Relaxed structures from a DFT study of interstitial O in a stack of amorphous SiO2 between Ru(0001) electrodes with 1.1 more O per nm²

They can include metastable forms and reference structures, such as a clean host or a free molecule. Learned potentials proposed many of the starting structures, and made any amorphous part.

A periodic cell (O75Ru75Si36), relaxed in r2SCAN:
186
Lattice="9.7515 0 0 0.3751 9.7442 0 0.5397 -0.2174 29.5115" pbc="T T T"
Ru 9.43 0.511 0.046
Ru 7.536 2.519 0.03
Ru 3.059 3.833 0.007
Ru 5.686 4.458 0.03
Ru 1.219 5.765 0.031
Ru 3.756 6.351 0.007
Ru 6.437 7.016 0.042
Ru 9.063 7.701 0.049
Ru 4.563 8.94 0.037
Ru 1.923 8.38 0.077
Ru 7.187 9.619 0.056
Ru 6.414 1.427 2.044
Ru 1.919 2.722 2.035
Ru 4.545 3.362 2.047
Ru 1.168 0.137 2.089
Ru 3.789 0.772 2.051
Ru 9.056 2.062 2.078
Ru 7.17 4.019 2.065
Ru 9.798 4.658 2.075
Ru 2.675 5.309 2.095
Ru 5.303 5.964 2.063
Ru 7.914 6.615 2.071
Ru 0.763 7.243 2.112
Ru 3.439 7.901 2.1
Ru 6.06 8.558 2.089
Ru 8.685 9.21 2.092
Ru 9.426 0.56 4.235
Ru 2.314 1.214 4.224
Ru 4.934 1.854 4.202
Ru 7.547 2.502 4.221
Ru 0.432 3.153 4.239
Ru 3.059 3.798 4.215
Ru 5.682 4.448 4.222
Ru 8.311 5.096 4.215
Ru 1.178 5.739 4.218
Ru 3.814 6.4 4.222
Ru 6.432 7.045 4.234
Ru 9.061 7.697 4.237
Ru 1.928 8.343 4.215
Ru 4.557 9.005 4.212
Ru 7.179 9.657 4.223
Ru 3.817 0.763 6.346
Ru 8.677 9.212 6.342
Ru 1.185 0.113 6.358
Ru 6.425 1.42 6.393
Ru 9.046 2.072 6.364
Ru 1.937 2.724 6.361
Ru 4.553 3.362 6.376
Ru 7.186 4.018 6.368
Ru 9.8 4.68 6.362
Ru 2.677 5.316 6.378
Ru 5.301 5.966 6.362
Ru 7.935 6.594 6.364
Ru 0.822 7.267 6.36
Ru 3.428 7.929 6.366
Ru 6.043 8.565 6.376
Ru 4.919 1.866 8.413
Ru 7.478 2.49 8.424
Ru 3.085 3.846 8.416
Ru 5.658 4.42 8.415
Ru 8.302 5.076 8.438
Ru 1.23 5.748 8.416
Ru 3.792 6.414 8.416
Ru 6.463 7.087 8.425
Ru 9.035 7.736 8.393
Ru 1.951 8.303 8.422
Ru 4.517 9.012 8.418
Ru 7.192 9.669 8.42
Ru 9.484 0.621 8.455
Ru 2.259 1.224 8.476
Ru 0.476 3.098 8.451
O 0.812 1.641 9.837
O 7.798 7.805 10.082
O 8.122 5.175 10.409
Si 8.103 6.597 11.162
O 9.561 6.848 11.864
O 6.88 6.655 12.225
O 5.544 8.914 12.637
O 2.721 0.544 12.867
O 4.315 6.526 12.993
Si 5.72 7.34 13.089
O 1.845 5.619 13.153
Si 0.727 6.818 13.187
O 1.547 8.195 13.39
Si 4.231 0.205 13.461
O 4.98 1.578 13.894
Si 3.321 5.577 13.863
O 4.063 4.132 13.996
Si 2.414 9.349 14.062
O 9.435 6.764 14.427
O 6.199 7.282 14.619
O 0.432 2.719 14.73
O 3.925 9.015 14.663
Si 4.398 2.786 14.842
O 7.982 4.442 14.75
O 1.217 0.355 15.237
O 3.005 2.263 15.438
O 3 6.135 15.358
Si 8.707 5.791 15.458
Si 9.055 3.509 15.561
Si 1.479 1.895 15.677
O 5.416 3.013 16.086
O 9.787 4.844 16.233
Si 6.295 7.226 16.212
O 7.74 6.549 16.488
O 8.514 2.518 16.75
Si 3.474 6.525 16.838
O 6.294 8.72 16.803
O 5.101 6.348 16.88
O 1.212 2.296 17.236
O 3.141 8.073 17.204
Si 5.646 2.724 17.673
O 6.318 1.274 17.963
Si 9.561 2.577 18.032
O 2.699 5.67 17.994
Si 6.218 9.504 18.208
O 4.201 2.818 18.401
O 6.6 3.819 18.356
O 9.217 4.007 18.737
Si 3.424 8.641 18.697
O 4.701 9.605 18.743
O 2.156 9.5 19.134
O 9.6 1.5 19.244
Si 7.742 4.434 19.299
O 7.421 6.014 19.321
O 7.064 8.687 19.306
Si 2.834 5.977 19.604
O 3.727 7.348 19.659
Si 3.655 3.054 19.897
Si 1.21 0.99 19.992
O 2.274 2.221 20.103
Si 7.565 7.403 20.127
O 3.445 4.627 20.216
O 9.132 7.621 20.382
O 1.561 6.331 20.52
O 7.727 3.833 20.807
O 4.818 2.648 20.966
O 0.845 0.377 21.426
Si 10.073 6.82 21.416
O 6.805 7.225 21.553
O 9.388 5.493 22.046
Si 8.502 4.146 22.183
O 3.611 1.028 22.477
Si 4.676 2.246 22.514
O 10.288 7.87 22.633
O 9.42 2.901 22.695
Si 1.294 9.299 22.806
Si 6.712 7.866 23.031
O 7.767 9.126 23.095
O 6.003 1.625 23.187
O 5.237 8.489 23.225
O 7.356 4.348 23.296
O 2.716 8.718 23.291
O 4.159 3.494 23.42
Si 4.06 9.532 23.51
O 0.552 0.689 23.923
Si 6.954 0.635 24.04
Si 9.525 2.101 24.114
O 6.948 6.752 24.188
O 8.074 1.614 24.633
Si 7.07 5.193 24.634
Si 4.207 4.121 24.914
O 3.792 0.513 24.955
O 3.268 5.411 25.088
O 10.118 3.11 25.242
O 6.28 -0.164 25.264
O 5.712 4.587 25.281
O 8.245 4.97 25.711
O 3.625 2.987 25.954
Si 9.639 4.33 26.242
O 0.946 5.564 26.209
Si 3.809 1.43 26.272
O 2.711 7.671 26.311
Si 2.485 6.044 26.366
Si 5.955 -0.189 26.832
O 5.258 1.31 27.075
O 2.713 0.617 27.193
O 5.039 8.572 27.234
Si 3.324 8.67 27.469
O 7.679 9.221 27.582
O 9.468 3.744 27.751
O 3.05 5.463 27.791
Ru 2.791 0.988 29.504
Ru 5.442 1.658 29.484
Ru 0.914 2.953 29.506
Ru 8.85 4.859 29.5

A periodic cell (O75Ru75Si36), relaxed in r2SCAN:
186
Lattice="9.7515 0 0 0.3751 9.7442 0 0.5397 -0.2174 29.5115" pbc="T T T"
Ru 9.449 0.462 0.042
Ru 7.557 2.469 0.028
Ru 3.082 3.781 0.015
Ru 5.702 4.412 0.029
Ru 1.244 5.72 0.026
Ru 3.779 6.302 0.002
Ru 6.458 6.97 0.04
Ru 9.084 7.655 0.046
Ru 4.581 8.89 0.034
Ru 1.945 8.338 0.075
Ru 7.207 9.575 0.052
Ru 6.438 1.378 2.043
Ru 1.941 2.675 2.036
Ru 4.566 3.315 2.049
Ru 1.19 0.085 2.088
Ru 3.812 0.721 2.052
Ru 9.072 2.017 2.072
Ru 7.191 3.971 2.066
Ru 9.817 4.612 2.067
Ru 2.698 5.26 2.091
Ru 5.326 5.916 2.061
Ru 7.937 6.569 2.07
Ru 0.787 7.196 2.109
Ru 3.46 7.858 2.101
Ru 6.078 8.51 2.088
Ru 8.706 9.161 2.086
Ru 9.447 0.516 4.213
Ru 2.339 1.168 4.225
Ru 4.96 1.806 4.201
Ru 7.577 2.451 4.222
Ru 0.454 3.102 4.214
Ru 3.081 3.746 4.212
Ru 5.703 4.402 4.22
Ru 8.336 5.052 4.215
Ru 1.203 5.694 4.214
Ru 3.84 6.347 4.215
Ru 6.451 6.993 4.228
Ru 9.083 7.65 4.234
Ru 1.95 8.295 4.233
Ru 4.583 8.958 4.229
Ru 7.201 9.607 4.221
Ru 1.943 2.682 6.345
Ru 0.833 7.201 6.343
Ru 6.083 8.51 6.349
Ru 1.198 0.072 6.353
Ru 3.837 0.729 6.363
Ru 6.446 1.368 6.387
Ru 9.091 2.023 6.364
Ru 4.579 3.31 6.374
Ru 7.207 3.973 6.356
Ru 9.826 4.613 6.378
Ru 2.704 5.269 6.379
Ru 5.318 5.922 6.369
Ru 7.957 6.545 6.362
Ru 3.452 7.858 6.361
Ru 8.716 9.172 6.356
Ru 9.412 0.549 8.407
Ru 4.987 1.848 8.416
Ru 7.579 2.431 8.41
Ru 0.493 3.089 8.415
Ru 3.074 3.754 8.413
Ru 5.672 4.384 8.413
Ru 1.249 5.698 8.415
Ru 3.82 6.283 8.423
Ru 6.489 7.049 8.413
Ru 9.057 7.684 8.385
Ru 7.223 9.618 8.421
Ru 2.341 1.111 8.474
Ru 8.311 5.021 8.451
Ru 2.004 8.348 8.46
Ru 4.499 8.967 8.457
O 3.083 9.384 9.838
O 7.784 7.813 10.058
O 8.11 5.193 10.423
Si 8.079 6.622 11.163
O 9.533 6.894 11.865
O 6.848 6.704 12.214
O 5.504 8.962 12.633
O 2.674 0.613 12.903
O 4.293 6.565 12.999
O 1.819 5.669 13.149
Si 5.691 7.39 13.086
Si 0.7 6.867 13.188
O 1.509 8.248 13.404
Si 4.192 0.251 13.462
O 4.95 1.62 13.897
Si 3.293 5.62 13.864
O 4.026 4.17 13.999
Si 2.381 9.394 14.084
O 9.405 6.802 14.425
O 6.184 7.339 14.613
O 0.417 2.754 14.74
O 7.964 4.475 14.75
O 3.897 9.048 14.663
Si 4.372 2.827 14.847
O 1.193 0.391 15.271
O 2.968 6.175 15.359
O 2.987 2.299 15.458
Si 8.683 5.827 15.457
Si 9.038 3.547 15.566
Si 1.46 1.935 15.697
O 5.395 3.058 16.087
O 9.766 4.886 16.234
Si 6.273 7.269 16.207
O 7.713 6.583 16.485
O 8.495 2.561 16.759
Si 3.451 6.567 16.835
O 6.28 8.758 16.811
O 5.077 6.39 16.868
O 3.12 8.114 17.201
O 1.192 2.351 17.252
Si 5.623 2.766 17.673
O 6.298 1.316 17.963
Si 9.538 2.627 18.044
O 2.682 5.712 17.995
Si 6.2 9.546 18.212
O 4.18 2.856 18.405
O 6.577 3.863 18.354
O 4.306 -0.099 18.743
O 9.191 4.059 18.743
Si 3.4 8.688 18.692
O 2.135 9.56 19.111
O 9.579 1.554 19.259
Si 7.713 4.484 19.299
O 7.388 6.063 19.313
O 7.044 8.738 19.32
Si 2.816 6.018 19.604
O 3.695 7.399 19.662
Si 3.639 3.098 19.902
Si 1.194 1.037 19.992
O 2.256 2.27 20.114
Si 7.544 7.445 20.129
O 3.44 4.674 20.217
O 9.112 7.654 20.383
O 1.539 6.357 20.52
O 7.695 3.885 20.808
O 4.799 2.686 20.971
O 0.843 0.401 21.418
Si 10.054 6.853 21.417
O 6.789 7.253 21.556
O 9.368 5.529 22.052
Si 8.482 4.181 22.181
O 3.607 1.045 22.475
Si 4.666 2.268 22.515
O 10.277 7.904 22.631
O 9.401 2.929 22.675
Si 1.288 9.329 22.802
Si 6.704 7.89 23.036
O 7.759 9.151 23.091
O 5.999 1.649 23.178
O 5.228 8.508 23.237
O 7.346 4.372 23.305
O 2.706 8.745 23.297
O 4.147 3.504 23.434
Si 4.053 9.554 23.514
O 0.548 0.726 23.912
Si 6.951 0.663 24.034
Si 9.517 2.136 24.098
O 6.947 6.778 24.193
O 8.07 1.645 24.625
Si 7.061 5.219 24.642
Si 4.199 4.135 24.925
O 3.791 0.54 24.957
O 3.246 5.415 25.085
O 10.115 3.151 25.218
O 6.283 -0.135 25.261
O 5.699 4.619 25.287
O 8.231 4.99 25.724
O 3.639 2.999 25.979
Si 9.635 4.353 26.237
O 0.929 5.599 26.209
Si 3.816 1.439 26.285
O 2.71 7.687 26.305
Si 2.473 6.061 26.363
Si 5.963 -0.192 26.829
O 5.263 1.304 27.092
O 2.724 0.614 27.202
O 5.051 8.562 27.219
Si 3.34 8.667 27.468
O 7.686 9.209 27.575
O 9.486 3.742 27.738
O 3.045 5.475 27.779
Ru 2.812 0.944 29.507
Ru 5.464 1.616 29.482
Ru 0.938 2.917 29.498
Ru 8.866 4.81 29.497

A periodic cell (O75Ru75Si36), relaxed in r2SCAN:
186
Lattice="9.7515 0 0 0.3751 9.7442 0 0.5397 -0.2174 29.5115" pbc="T T T"
Ru 9.457 0.498 0.041
Ru 2.282 1.196 -0.002
Ru 7.565 2.507 0.03
Ru 3.088 3.815 0.015
Ru 5.71 4.446 0.028
Ru 1.25 5.753 0.03
Ru 3.783 6.337 0.007
Ru 6.464 7.005 0.043
Ru 9.091 7.69 0.048
Ru 4.587 8.923 0.04
Ru 1.95 8.369 0.079
Ru 7.213 9.609 0.053
Ru 6.442 1.413 2.047
Ru 1.95 2.711 2.039
Ru 1.195 0.123 2.089
Ru 3.819 0.761 2.056
Ru 9.08 2.049 2.074
Ru 4.569 3.348 2.052
Ru 7.198 4.006 2.067
Ru 9.824 4.647 2.074
Ru 2.703 5.294 2.097
Ru 5.331 5.954 2.063
Ru 7.942 6.604 2.075
Ru 0.789 7.231 2.11
Ru 3.468 7.889 2.103
Ru 6.088 8.545 2.092
Ru 8.713 9.197 2.086
Ru 9.459 0.554 4.217
Ru 2.342 1.201 4.229
Ru 4.965 1.841 4.222
Ru 7.58 2.488 4.221
Ru 0.458 3.142 4.223
Ru 3.084 3.783 4.235
Ru 5.712 4.439 4.215
Ru 8.343 5.085 4.216
Ru 1.208 5.724 4.216
Ru 3.845 6.382 4.219
Ru 6.458 7.033 4.236
Ru 9.089 7.688 4.236
Ru 1.958 8.336 4.216
Ru 4.59 8.992 4.216
Ru 7.205 9.642 4.222
Ru 1.2 0.094 6.341
Ru 7.971 6.588 6.348
Ru 3.834 0.75 6.363
Ru 6.469 1.404 6.378
Ru 9.087 2.056 6.368
Ru 1.949 2.707 6.37
Ru 4.591 3.359 6.384
Ru 7.207 4.006 6.365
Ru 9.838 4.654 6.374
Ru 2.706 5.316 6.366
Ru 5.323 5.945 6.369
Ru 0.852 7.248 6.36
Ru 3.457 7.908 6.366
Ru 6.075 8.562 6.369
Ru 8.717 9.212 6.364
Ru 9.484 0.571 8.403
Ru 7.585 2.476 8.413
Ru 0.418 3.131 8.42
Ru 5.716 4.446 8.416
Ru 8.327 5.063 8.44
Ru 1.261 5.733 8.415
Ru 3.83 6.399 8.418
Ru 6.487 7.084 8.409
Ru 9.063 7.723 8.397
Ru 1.974 8.344 8.415
Ru 4.545 8.925 8.422
Ru 7.231 9.653 8.421
Ru 2.377 1.237 8.479
Ru 4.904 1.871 8.468
Ru 3.09 3.738 8.477
O 3.468 2.272 9.847
O 7.796 7.822 10.069
O 8.073 5.186 10.412
Si 8.073 6.613 11.157
O 9.535 6.856 11.854
O 6.849 6.69 12.215
O 5.49 8.937 12.609
O 2.662 0.564 12.868
O 4.286 6.54 12.99
O 1.816 5.63 13.144
Si 5.683 7.369 13.078
Si 0.695 6.825 13.18
Si 4.181 0.229 13.441
O 1.505 8.207 13.391
O 4.938 1.596 13.88
Si 3.291 5.592 13.86
O 4.031 4.149 14.003
Si 2.373 9.359 14.067
O 9.397 6.763 14.414
O 6.171 7.328 14.607
O 3.891 9.031 14.649
O 0.395 2.72 14.729
O 7.946 4.442 14.747
Si 4.364 2.797 14.839
O 1.18 0.359 15.248
O 2.971 2.27 15.434
Si 8.671 5.794 15.449
O 2.96 6.156 15.351
Si 9.02 3.512 15.561
Si 1.446 1.902 15.679
O 5.384 3.015 16.086
O 9.751 4.851 16.228
Si 6.264 7.246 16.2
O 7.704 6.557 16.473
O 8.482 2.524 16.754
Si 3.444 6.541 16.83
O 6.272 8.732 16.811
O 5.07 6.362 16.859
O 1.181 2.311 17.237
O 3.116 8.089 17.201
Si 5.617 2.733 17.673
O 6.294 1.286 17.97
Si 9.53 2.588 18.036
O 2.676 5.684 17.989
Si 6.195 9.516 18.215
O 4.173 2.824 18.403
O 6.57 3.832 18.354
O 4.302 -0.129 18.749
O 9.185 4.019 18.737
Si 3.398 8.655 18.695
O 2.131 9.52 19.123
O 9.575 1.516 19.251
Si 7.711 4.448 19.299
O 7.392 6.028 19.316
O 7.041 8.702 19.317
Si 2.81 5.987 19.599
O 3.697 7.362 19.659
Si 3.632 3.065 19.901
Si 1.187 1.003 19.993
O 2.249 2.236 20.111
Si 7.541 7.413 20.13
O 3.428 4.641 20.213
O 9.108 7.628 20.388
O 1.535 6.333 20.517
O 7.698 3.852 20.809
O 4.795 2.659 20.968
O 0.831 0.379 21.424
Si 10.053 6.827 21.418
O 6.783 7.226 21.557
O 9.368 5.502 22.052
Si 8.483 4.154 22.184
O 3.601 1.029 22.48
Si 4.665 2.249 22.515
O 10.277 7.876 22.633
O 9.404 2.906 22.685
Si 1.283 9.305 22.807
Si 6.699 7.867 23.036
O 7.756 9.127 23.09
O 5.997 1.626 23.177
O 5.224 8.489 23.234
O 7.345 4.349 23.306
O 2.703 8.724 23.297
O 4.154 3.492 23.43
Si 4.05 9.534 23.516
O 0.543 0.699 23.92
Si 6.948 0.639 24.033
Si 9.514 2.111 24.108
O 6.941 6.756 24.194
O 8.065 1.62 24.629
Si 7.063 5.197 24.643
Si 4.202 4.121 24.922
O 3.788 0.519 24.959
O 3.258 5.407 25.087
O 10.11 3.123 25.232
O 6.279 -0.161 25.26
O 5.705 4.593 25.292
O 8.239 4.977 25.722
O 3.627 2.987 25.968
Si 9.637 4.337 26.244
O 0.942 5.574 26.216
Si 3.813 1.43 26.28
O 2.717 7.673 26.311
Si 2.485 6.046 26.368
Si 5.964 -0.191 26.83
O 5.266 1.306 27.077
O 2.723 0.611 27.202
O 5.051 8.567 27.232
Si 3.339 8.664 27.471
O 7.689 9.221 27.577
O 9.478 3.739 27.75
O 3.06 5.462 27.786
Ru 5.464 1.648 29.487
Ru 0.939 2.945 29.507
Ru 8.875 4.844 29.503
